Relaxed structures: Fm-3m KCl(100) on Fm-3m CsH(100)

5 cells of KCl(100) on 5 of CsH(100), with [03-1] along [01-3]; the film is strained by +1.2% and +1.2% in the plane and +0.0% along its normal. The learned potential PET-MAD placed the film on the substrate, for up to three pairs of terminations. DFT then relaxed up to 6 Å on each side of the interface, with the rest of the substrate held and the rest of the film rigid, and the same atoms of each slab alone.

The interface (30 Cl, 30 Cs, 30 H and 30 K atoms), relaxed in r2SCAN+rVV10:
120
Lattice="4.4652 8.9303 0 -8.9303 4.4652 0 0 0 48" pbc="T T F"
Cs -2.233 2.231 6.661
H -4.47 4.459 6.726
H -0.005 4.459 6.726
Cs -6.698 6.696 6.661
Cs -2.233 6.696 6.661
Cs 2.232 6.696 6.661
H -4.47 8.924 6.726
H -0.005 8.924 6.726
H 4.46 8.924 6.726
Cs -2.233 11.161 6.661
H -2.241 2.231 9.802
Cs -8.919 4.474 9.815
Cs -4.454 4.474 9.815
Cs 0.012 4.474 9.815
H -6.706 6.696 9.802
H -2.241 6.696 9.802
H 2.224 6.696 9.802
Cs -4.454 8.939 9.815
Cs 0.012 8.939 9.815
H -2.241 11.161 9.802
H 0 0 12.981
Cs -2.233 2.233 12.981
H -4.465 4.465 12.981
H 0 4.465 12.981
Cs -6.698 6.698 12.981
Cs -2.233 6.698 12.981
Cs 2.233 6.698 12.981
H -4.465 8.93 12.981
H 0 8.93 12.981
Cs -2.233 11.163 12.981
Cs 0 0 16.138
H -2.233 2.233 16.138
Cs -4.465 4.465 16.138
Cs 0 4.465 16.138
H -6.698 6.698 16.138
H -2.233 6.698 16.138
H 2.233 6.698 16.138
Cs -4.465 8.93 16.138
Cs 0 8.93 16.138
H -2.233 11.163 16.138
H 0.022 8.915 19.216
Cs -2.238 11.136 19.227
H -0.002 0.04 19.349
Cs -2.282 2.237 19.331
H -4.472 4.487 19.299
Cs -6.683 6.676 19.323
Cs -2.224 6.713 19.28
Cs 2.241 6.722 19.346
H -4.518 8.915 19.293
H 0.021 4.43 19.38
H -2.239 11.11 22.171
H -2.183 6.718 22.309
Cs -0.004 8.903 22.354
Cs -4.535 8.988 22.432
H -2.367 2.274 22.493
Cs -0.027 4.338 22.477
Cs -8.793 4.505 22.494
Cs -4.457 4.53 22.458
H 2.309 6.808 22.524
H -6.646 6.684 22.66
K -6.391 6.225 25.637
Cl -0.517 2.181 25.718
K -3.605 2.572 25.692
Cl -2.396 12.033 25.696
Cl -3.268 5.691 25.763
K 3.348 7.886 25.778
Cl 0.281 8.433 25.833
K -2.78 8.861 25.827
Cl -5.915 9.285 25.786
K -0.141 5.353 25.938
Cl -3.685 2.607 28.83
Cl -6.386 6.191 28.839
K -2.353 12.01 28.824
K -0.562 2.149 28.851
Cl -0.135 5.3 28.92
K -3.287 5.727 28.871
Cl 3.432 7.954 28.856
K 0.319 8.438 28.921
Cl -2.801 8.864 28.875
K -5.926 9.29 28.89
Cl -0.576 2.164 31.979
K -3.702 2.61 31.979
K -0.129 5.289 31.979
Cl -3.255 5.736 31.979
K -6.381 6.182 31.979
K 3.443 7.968 31.979
Cl 0.317 8.415 31.979
K -2.809 8.861 31.979
Cl -5.934 9.308 31.979
Cl -2.362 11.987 31.979
K -0.576 2.164 35.098
Cl -3.702 2.61 35.098
Cl -0.129 5.289 35.098
K -3.255 5.736 35.098
Cl -6.381 6.182 35.098
Cl 3.443 7.968 35.098
K 0.317 8.415 35.098
Cl -2.809 8.861 35.098
K -5.934 9.308 35.098
K -2.362 11.987 35.098
Cl -0.58 2.162 38.218
K -3.689 2.618 38.22
K -0.117 5.297 38.22
Cl -3.259 5.734 38.218
K -6.368 6.19 38.22
K 3.455 7.976 38.22
Cl 0.313 8.413 38.218
K -2.796 8.869 38.22
Cl -5.939 9.306 38.218
Cl -2.366 11.985 38.218
K -0.573 2.163 41.315
Cl -3.7 2.607 41.334
Cl -0.128 5.286 41.334
K -3.252 5.735 41.315
Cl -6.379 6.179 41.334
Cl 3.445 7.965 41.334
K 0.32 8.415 41.315
Cl -2.807 8.858 41.334
K -5.931 9.307 41.315
K -2.359 11.987 41.315

The strained slab of Fm-3m KCl(100) alone (30 Cl and 30 K atoms), relaxed in r2SCAN+rVV10:
60
Lattice="4.4652 8.9303 0 -8.9303 4.4652 0 0 0 28.8" pbc="T T F"
Cl -0.576 2.161 6.614
K -3.697 2.6 6.643
K -0.121 5.282 6.64
Cl -3.257 5.73 6.619
K -6.384 6.175 6.641
K 3.45 7.963 6.64
Cl 0.316 8.408 6.619
K -2.804 8.852 6.639
Cl -5.934 9.303 6.616
Cl -2.359 11.983 6.606
K -0.584 2.16 9.719
Cl -3.705 2.61 9.726
Cl -0.133 5.287 9.724
K -3.259 5.74 9.724
Cl -6.384 6.182 9.725
Cl 3.436 7.968 9.727
K 0.31 8.41 9.72
Cl -2.808 8.862 9.723
K -5.933 9.309 9.725
K -2.365 11.995 9.723
Cl -0.58 2.158 12.839
K -3.706 2.605 12.839
K -0.134 5.284 12.839
Cl -3.259 5.731 12.839
K -6.385 6.177 12.839
K 3.438 7.963 12.839
Cl 0.313 8.41 12.839
K -2.813 8.856 12.839
Cl -5.938 9.303 12.839
Cl -2.366 11.982 12.839
K -0.58 2.158 15.959
Cl -3.706 2.605 15.959
Cl -0.134 5.284 15.959
K -3.259 5.731 15.959
Cl -6.385 6.177 15.959
Cl 3.438 7.963 15.959
K 0.313 8.41 15.959
Cl -2.813 8.856 15.959
K -5.938 9.303 15.959
K -2.366 11.982 15.959
Cl -0.585 2.156 19.079
K -3.693 2.613 19.08
K -0.121 5.292 19.08
Cl -3.264 5.729 19.079
K -6.372 6.185 19.08
K 3.451 7.971 19.08
Cl 0.309 8.408 19.079
K -2.8 8.864 19.08
Cl -5.943 9.301 19.079
Cl -2.371 11.98 19.079
K -0.577 2.158 22.176
Cl -3.704 2.602 22.194
Cl -0.132 5.281 22.194
K -3.256 5.73 22.176
Cl -6.383 6.174 22.194
Cl 3.44 7.96 22.194
K 0.316 8.409 22.176
Cl -2.811 8.853 22.194
K -5.936 9.302 22.176
K -2.363 11.982 22.176
